Relaxed structures: Pnma YF3(010) on I4/mmm Ca4P2O(001)

3 cells of YF3(010) on 4 of Ca4P2O(001), with [100] along [1-10]; the film is strained by −0.5% and −2.6% in the plane and +1.1% along its normal. The learned potential PET-MAD placed the film on the substrate, for up to three pairs of terminations. DFT then relaxed up to 6 Å on each side of the interface, with the rest of the substrate held and the rest of the film rigid, and the same atoms of each slab alone.

The strained slab of Pnma YF3(010) alone (108 F and 36 Y atoms), relaxed in r2SCAN+rVV10:
144
Lattice="4.4829 4.4829 0 -8.9659 8.9659 0 0 0 33.6" pbc="T T F"
F -1.224 3.192 6.884
F -4.213 6.181 6.884
F 0.292 6.159 6.883
F -2.698 9.148 6.884
F -7.202 9.169 6.884
F -5.686 12.137 6.883
F 0.993 2.233 8.124
F -1.996 5.221 8.123
F 2.32 5.388 8.123
F -4.984 8.21 8.123
F -0.668 8.377 8.125
F -3.657 11.366 8.124
Y -0.059 0.116 8.155
Y -3.048 3.104 8.155
Y 0.203 4.336 8.155
Y -6.037 6.093 8.155
Y -2.785 7.325 8.155
Y -5.774 10.313 8.155
F -1.226 3.14 9.471
F -4.215 6.128 9.471
F 0.239 6.158 9.471
F -7.204 9.119 9.471
F -2.748 9.146 9.471
F -5.737 12.135 9.471
F -0.474 0.869 10.319
F -3.465 3.859 10.318
F 0.957 3.92 10.318
F -6.454 6.847 10.319
F -2.032 6.91 10.318
F -5.02 9.898 10.318
F 1.702 1.875 11.625
Y -0.516 2.742 11.62
Y 2.829 3.881 11.62
F -1.287 4.863 11.626
Y -3.504 5.731 11.62
F 1.962 6.098 11.627
Y -0.159 6.869 11.62
F -4.275 7.852 11.626
Y -6.493 8.72 11.62
F -1.027 9.086 11.626
Y -3.148 9.858 11.62
F -4.016 12.075 11.625
F -0.456 0.868 12.901
F -3.445 3.856 12.901
F 0.953 3.941 12.899
F -6.433 6.845 12.901
F -2.035 6.929 12.899
F -5.024 9.918 12.899
F -1.197 3.108 13.792
F 3.196 3.195 13.791
F -4.186 6.097 13.792
F 0.207 6.183 13.791
F -7.174 9.086 13.792
F -2.781 9.172 13.791
Y -0.094 0.193 15.073
F 1.051 2.183 15.072
Y -3.083 3.181 15.073
Y 0.289 4.298 15.073
F -1.938 5.171 15.072
F 2.271 5.446 15.073
Y -6.071 6.17 15.073
Y -2.7 7.286 15.073
F -4.926 8.16 15.072
F -0.717 8.434 15.073
Y -5.688 10.275 15.073
F -3.706 11.423 15.073
F -1.199 3.109 16.355
F -4.187 6.098 16.355
F 0.209 6.184 16.354
F -7.176 9.086 16.355
F -2.78 9.172 16.354
F -5.769 12.161 16.354
F -0.454 0.868 17.245
F -3.443 3.856 17.245
F 0.952 3.944 17.247
F -6.432 6.845 17.245
F -2.037 6.933 17.247
F -5.026 9.922 17.247
F 1.692 1.88 18.527
Y -0.534 2.753 18.527
Y 2.836 3.869 18.527
F -1.296 4.869 18.527
Y -3.523 5.742 18.527
F 1.965 6.089 18.527
Y -0.152 6.857 18.527
F -4.285 7.857 18.527
Y -6.511 8.731 18.527
F -1.023 9.077 18.527
Y -3.141 9.846 18.527
F -4.012 12.066 18.527
F -0.456 0.868 19.811
F -3.445 3.856 19.811
F 0.953 3.941 19.808
F -6.433 6.845 19.811
F -2.035 6.929 19.808
F -5.024 9.918 19.808
F -1.197 3.108 20.701
F 3.196 3.195 20.701
F -4.186 6.097 20.701
F 0.207 6.183 20.701
F -7.174 9.086 20.701
F -2.781 9.172 20.701
Y -0.089 0.19 21.99
F 1.049 2.186 21.979
Y -3.078 3.178 21.99
Y 0.278 4.306 21.991
F -1.94 5.175 21.979
F 2.274 5.442 21.981
Y -6.067 6.167 21.99
Y -2.711 7.294 21.991
F -4.928 8.164 21.979
F -0.714 8.431 21.981
Y -5.699 10.283 21.991
F -3.703 11.419 21.981
F -1.199 3.126 23.285
F -4.188 6.114 23.285
F 0.227 6.185 23.284
F -7.176 9.103 23.285
F -2.762 9.173 23.284
F -5.75 12.162 23.284
F -0.486 0.89 24.143
F -3.475 3.879 24.143
F 0.978 3.91 24.143
F -6.463 6.867 24.143
F -2.011 6.899 24.143
F -4.999 9.887 24.143
F 1.746 1.831 25.488
Y -0.46 2.713 25.462
Y 2.801 3.934 25.461
F -1.242 4.819 25.488
Y -3.448 5.701 25.462
F 1.918 6.138 25.491
Y -0.188 6.922 25.461
F -4.231 7.808 25.488
Y -6.437 8.69 25.462
F -1.071 9.127 25.491
Y -3.176 9.911 25.461
F -4.059 12.115 25.491
F -0.531 0.881 26.739
F -3.52 3.87 26.739
F 0.97 3.861 26.74
F -2.019 6.849 26.74
F -6.508 6.858 26.739
F -5.007 9.838 26.74
